Relaxed crystal structures

Sm6Ge3Se14 (P3), relaxed in r2SCAN+rVV10:
{"group": "P3", "cell": {"a": 10.466, "c": 6.035}, "sites": [["Sm", "3d", 0.0244, 0.4651, 0], ["Sm", "3d", 0.3075, 0.2005, 0.5062], ["Ge", "1a", 0, 0, 0.091], ["Ge", "1b", "1/3", "2/3", 0.5836], ["Ge", "1c", "2/3", "1/3", 0.2341], ["Se", "1a", 0, 0, 0.7064], ["Se", "1b", "1/3", "2/3", 0.1998], ["Se", "3d", 0.0867, 0.2365, 0.2496], ["Se", "3d", 0.1839, 0.7536, 0.7442], ["Se", "3d", 0.4069, 0.2373, 0.9808], ["Se", "3d", 0.5072, 0.0762, 0.4734]]}

Ge7Se12F4 (P-4), relaxed in r2SCAN+rVV10:
{"group": "P-4", "cell": {"a": 5.605, "c": 17.902}, "sites": [["Ge", "1a", 0, 0, 0], ["Ge", "2g", 0, 0.5, 0.1402], ["Ge", "2f", 0.5, 0.5, 0.2796], ["Ge", "2g", 0, 0.5, 0.5883], ["Se", "4h", 0.2566, 0.2503, 0.07], ["Se", "4h", 0.2521, 0.7578, 0.2094], ["Se", "4h", 0.7623, 0.7421, 0.3502], ["F", "4h", 0.3098, 0.8397, 0.4684]]}

Ge11Se20F4 (P-4), relaxed in r2SCAN+rVV10:
{"group": "P-4", "cell": {"a": 5.666, "c": 27.628}, "sites": [["Ge", "1a", 0, 0, 0], ["Ge", "2g", 0, 0.5, 0.0896], ["Ge", "2f", 0.5, 0.5, 0.1791], ["Ge", "2g", 0, 0.5, 0.7311], ["Ge", "2e", 0, 0, 0.3581], ["Ge", "2g", 0, 0.5, 0.4427], ["Se", "4h", 0.254, 0.25, 0.0448], ["Se", "4h", 0.2499, 0.7539, 0.1344], ["Se", "4h", 0.7536, 0.7502, 0.224], ["Se", "4h", 0.2479, 0.7454, 0.3131], ["Se", "4h", 0.2589, 0.2424, 0.4033], ["F", "4h", 0.8109, 0.3424, 0.4794]]}

Ge7Se12Cl4 (P-4), relaxed in r2SCAN+rVV10:
{"group": "P-4", "cell": {"a": 5.729, "c": 19.181}, "sites": [["Ge", "1a", 0, 0, 0], ["Ge", "2g", 0, 0.5, 0.1275], ["Ge", "2f", 0.5, 0.5, 0.2548], ["Ge", "2g", 0, 0.5, 0.6229], ["Se", "4h", 0.2505, 0.2501, 0.0637], ["Se", "4h", 0.2515, 0.7508, 0.1907], ["Se", "4h", 0.7553, 0.7482, 0.3175], ["Cl", "4h", 0.2688, 0.8011, 0.4417]]}

Ge3Se5F2 (P-1), relaxed in r2SCAN+rVV10:
{"group": "P-1", "cell": {"a": 6.152, "b": 6.17, "c": 15.206, "alpha": 93.66, "beta": 81.49, "gamma": 117.08}, "sites": [["Ge", "2i", 0.2498, 0.0001, 0.0004], ["Ge", "2i", 0.1139, 0.1231, 0.3393], ["Ge", "2i", 0.4673, 0.7567, 0.3355], ["Se", "2i", 0.152, 0.327, -0.006], ["Se", "2i", 0.4716, 1.0305, 0.1194], ["Se", "2i", 0.1871, 0.4573, 0.2507], ["Se", "2i", 0.848, 0.7961, 0.2589], ["Se", "2i", 0.4727, 0.131, 0.3798], ["F", "2i", -0.0661, 0.135, 0.4375], ["F", "2i", 0.4223, 0.5976, 0.4329]]}

Ge10Se17F6 (C2), relaxed in r2SCAN+rVV10:
{"group": "C2", "cell": {"a": 11.025, "b": 5.999, "c": 26.022, "beta": 96.52}, "sites": [["Ge", "4c", 0.1676, 0, 0.024], ["Ge", "4c", 0.6699, 0.5037, 0.17], ["Ge", "4c", 0.5043, -0.0043, 0.2122], ["Ge", "4c", 0.6454, 0.6871, 0.4013], ["Ge", "4c", 0.9657, 0.7183, 0.4013], ["Se", "2a", 0, 0.7614, 0], ["Se", "4c", 0.8318, 0.2507, 0.0465], ["Se", "4c", 0.6707, 0.7377, 0.0967], ["Se", "4c", 0.6713, 0.7618, 0.2388], ["Se", "4c", 0.5, 0.2673, 0.1469], ["Se", "4c", 0.8343, 0.2599, 0.1952], ["Se", "4c", 0.8008, 0.5258, 0.3577], ["Se", "4c", 0.9728, 0.046, 0.3513], ["Se", "4c", 0.659, 0.0599, 0.428], ["F", "4c", 0.4991, 0.1369, 0.2705], ["F", "4c", 0.6512, 0.537, 0.459], ["F", "4c", 0.905, 0.8007, 0.4572]]}

Ge4Se7F2 (C2), relaxed in r2SCAN+rVV10:
{"group": "C2", "cell": {"a": 11.052, "b": 5.971, "c": 30.872, "beta": 89.86}, "sites": [["Ge", "4c", 0.4808, -0.0028, 0.0607], ["Ge", "4c", 0.8023, -0.0032, 0.1009], ["Ge", "4c", 0.2622, 0.5, 0.2231], ["Ge", "4c", 0.0842, 0.9923, 0.2584], ["Ge", "4c", 0.1737, 0.6891, 0.4172], ["Ge", "4c", 0.4936, 0.7207, 0.4173], ["Se", "2a", 0, 0.7369, 0], ["Se", "4c", 0.823, 0.2474, 0.0418], ["Se", "4c", 0.6418, 0.7573, 0.0804], ["Se", "4c", 0.4603, 0.2473, 0.1199], ["Se", "4c", 0.2841, 0.7353, 0.1618], ["Se", "4c", 0.2437, 0.758, 0.2808], ["Se", "4c", 0.0989, 0.2634, 0.2034], ["Se", "4c", 0.4192, 0.2553, 0.2443], ["Se", "4c", 0.341, 0.5269, 0.3809], ["Se", "4c", 0.5157, 0.0477, 0.375], ["Se", "4c", 0.179, 0.0624, 0.44], ["F", "4c", 0.0628, 0.1353, 0.3071], ["F", "4c", 0.1629, 0.5378, 0.4654], ["F", "4c", 0.4177, 0.8056, 0.4639]]}

Ge4Se7F2 (C2221), relaxed in r2SCAN+rVV10:
{"group": "C222_1", "cell": {"a": 5.601, "b": 40.759, "c": 5.633}, "sites": [["Ge", "4b", 0, 0.9694, 0.25], ["Ge", "4b", 0, 0.4078, 0.25], ["Ge", "4b", 0, 0.6531, 0.25], ["Ge", "4b", 0, 0.2112, 0.25], ["Se", "4a", 0.7432, 0, 0], ["Se", "8c", 0.2502, 0.0614, 0.0056], ["Se", "8c", 0.7577, 0.1224, 0.002], ["Se", "8c", 0.7422, 0.1841, 0.5108], ["F", "8c", 0.8417, 0.2361, 0.0592]]}

Ge4Se7F2 (C2), relaxed in r2SCAN+rVV10:
{"group": "C2", "cell": {"a": 11.288, "b": 5.774, "c": 30.849, "beta": 101.12}, "sites": [["Ge", "4c", 0.1686, 0.002, 0.0204], ["Ge", "4c", 0.6805, 0.5025, 0.1434], ["Ge", "4c", 1.0179, 0.5026, 0.1846], ["Ge", "4c", 0.5315, 0.0024, 0.3078], ["Ge", "4c", 0.8667, 0, 0.3473], ["Ge", "4c", 0.3062, 0.4315, 0.4518], ["Se", "2a", 0, 0.7536, 0], ["Se", "4c", 0.8365, 0.2521, 0.0407], ["Se", "4c", 0.6745, 0.7506, 0.0818], ["Se", "4c", 0.6858, 0.7523, 0.2045], ["Se", "4c", 0.5126, 0.2524, 0.1233], ["Se", "4c", 0.8492, 0.2546, 0.164], ["Se", "4c", 0.5238, 0.2508, 0.2461], ["Se", "4c", 0.5333, 0.2496, 0.369], ["Se", "4c", 0.363, 0.7537, 0.2871], ["Se", "4c", 0.6995, 0.7515, 0.326], ["Se", "4c", 0.3708, 0.7282, 0.4123], ["F", "4c", 0.301, 0.5127, 0.5047], ["F", "4c", 0.1643, 0.3331, 0.4299], ["F", "4c", 0.3988, 0.1941, 0.458]]}

Ge9Se16F4 (I-4), relaxed in r2SCAN+rVV10:
{"group": "I-4", "cell": {"a": 5.64, "c": 45.56}, "sites": [["Ge", "2a", 0, 0, 0], ["Ge", "4f", 0, 0.5, 0.0546], ["Ge", "4e", 0, 0, 0.6093], ["Ge", "4f", 0, 0.5, 0.8363], ["Ge", "4e", 0, 0, 0.2153], ["Se", "8g", 0.2553, 0.2499, 0.0273], ["Se", "8g", 0.2502, 0.755, 0.0819], ["Se", "8g", 0.756, 0.7521, 0.1363], ["Se", "8g", 0.7423, 0.2604, 0.1913], ["F", "8g", 0.8412, 0.8104, 0.2375]]}

Ge9Se16F4 (P1), relaxed in r2SCAN+rVV10:
{"group": "P1", "cell": {"a": 6.333, "b": 5.741, "c": 23.401, "alpha": 82.86, "beta": 95.93, "gamma": 117}, "sites": [["Ge", "1a", 0.3268, 0.1567, 0.0265], ["Ge", "1a", 0.6854, 0.8633, 0.9726], ["Ge", "1a", 0.2549, 0.0387, 0.1869], ["Ge", "1a", 0.7526, 0.9794, 0.8117], ["Ge", "1a", 0.8964, 0.3312, 0.2405], ["Ge", "1a", 0.11, 0.669, 0.7624], ["Ge", "1a", 0.818, 0.211, 0.4008], ["Ge", "1a", 0.4581, 0.5083, 0.4524], ["Ge", "1a", 0.293, 0.3205, 0.5956], ["Se", "1a", 0.0052, 0.7591, 0.0004], ["Se", "1a", 0.6477, 0.0538, 0.0528], ["Se", "1a", 0.3631, 0.4659, 0.9466], ["Se", "1a", 0.2916, 0.348, 0.107], ["Se", "1a", 0.7223, 0.1723, 0.8926], ["Se", "1a", 0.2166, 0.2275, 0.2673], ["Se", "1a", 0.787, 0.2854, 0.7316], ["Se", "1a", 0.9335, 0.6409, 0.1607], ["Se", "1a", 0.0789, 0.8841, 0.8381], ["Se", "1a", 0.5753, 0.9347, 0.2136], ["Se", "1a", 0.4373, 0.5793, 0.7864], ["Se", "1a", 0.8605, 0.522, 0.321], ["Se", "1a", 0.7728, 0.3967, 0.4807], ["Se", "1a", 0.4992, 0.8159, 0.3723], ["Se", "1a", 0.1365, 0.1062, 0.43], ["Se", "1a", 0.4313, 0.6994, 0.5344], ["F", "1a", 0.2755, 0.4115, 0.661], ["F", "1a", 0.0186, 0.0775, 0.5782], ["F", "1a", 0.4738, 0.1678, 0.6053], ["F", "1a", 0.1508, 0.8768, 0.6993]]}

Ge9Se16F4 (I-4), relaxed in r2SCAN+rVV10:
{"group": "I-4", "cell": {"a": 12.494, "c": 9.996}, "sites": [["Ge", "2d", 0, 0.5, 0.75], ["Ge", "8g", 0.3982, 0.7993, 0.0013], ["Ge", "8g", 0.1044, 0.2121, 0.2617], ["Se", "8g", 0.5493, 0.8442, 0.1311], ["Se", "8g", 0.2383, 0.7569, 0.1158], ["Se", "8g", 0.4514, 0.6478, 0.8746], ["Se", "8g", 0.3474, 0.9555, 0.8828], ["F", "8g", 0.139, 0.0976, 0.1723]]}
